Relaxed crystal structures

LaNi2Ge2 (I4/mmm), relaxed in r2SCAN:
{"group": "I4/mmm", "cell": {"a": 4.185, "c": 9.889}, "sites": [["La", "2a", 0, 0, 0], ["Ni", "4d", 0, 0.5, 0.25], ["Ge", "4e", 0, 0, 0.3635]]}

LaGe (Cmcm), relaxed in r2SCAN:
{"group": "Cmcm", "cell": {"a": 4.582, "b": 13.891, "c": 6.772}, "sites": [["La", "4c", 0, 0.0466, 0.25], ["La", "4c", 0, 0.7737, 0.25], ["Ge", "8f", 0, 0.4004, 0.0568]]}

La5Ge3 (P63/mcm), relaxed in r2SCAN:
{"group": "P6_3/mcm", "cell": {"a": 9.112, "c": 6.821}, "sites": [["La", "4d", "1/3", "2/3", 0], ["La", "6g", 0.2618, 0, 0.25], ["Ge", "6g", 0.616, 0, 0.25]]}

La7Ni16 (I-42m), relaxed in r2SCAN:
{"group": "I-42m", "cell": {"a": 7.271, "c": 14.362}, "sites": [["La", "2a", 0, 0, 0], ["La", "4d", 0, 0.5, 0.25], ["La", "8i", 0.1964, 0.1964, 0.397], ["Ni", "8i", 0.1183, 0.1183, 0.1851], ["Ni", "8i", 0.138, 0.138, 0.6983], ["Ni", "16j", 0.1176, 0.3684, 0.0655]]}

La (Fm-3m), no spin, relaxed in r2SCAN:
{"group": "Fm-3m", "cell": {"a": 5.286}, "sites": [["La", "4a", 0, 0, 0]]}

LaGe2 (I41/amd), relaxed in r2SCAN:
{"group": "I4_1/amd", "origin": 2, "cell": {"a": 4.321, "c": 15.51}, "sites": [["La", "4a", 0, 0.75, 0.125], ["Ge", "8e", 0, 0.25, 0.2932]]}

Ni2Ge (P63/mmc), relaxed in r2SCAN:
{"group": "P6_3/mmc", "cell": {"a": 3.979, "c": 5.034}, "sites": [["Ni", "2a", 0, 0, 0], ["Ni", "2c", "1/3", "2/3", 0.25], ["Ge", "2d", "1/3", "2/3", 0.75]]}

NiGe (Pnma), relaxed in r2SCAN:
{"group": "Pnma", "cell": {"a": 5.295, "b": 3.464, "c": 5.794}, "sites": [["Ni", "4c", 0.0053, 0.25, 0.1925], ["Ge", "4c", 0.1904, 0.25, 0.5869]]}
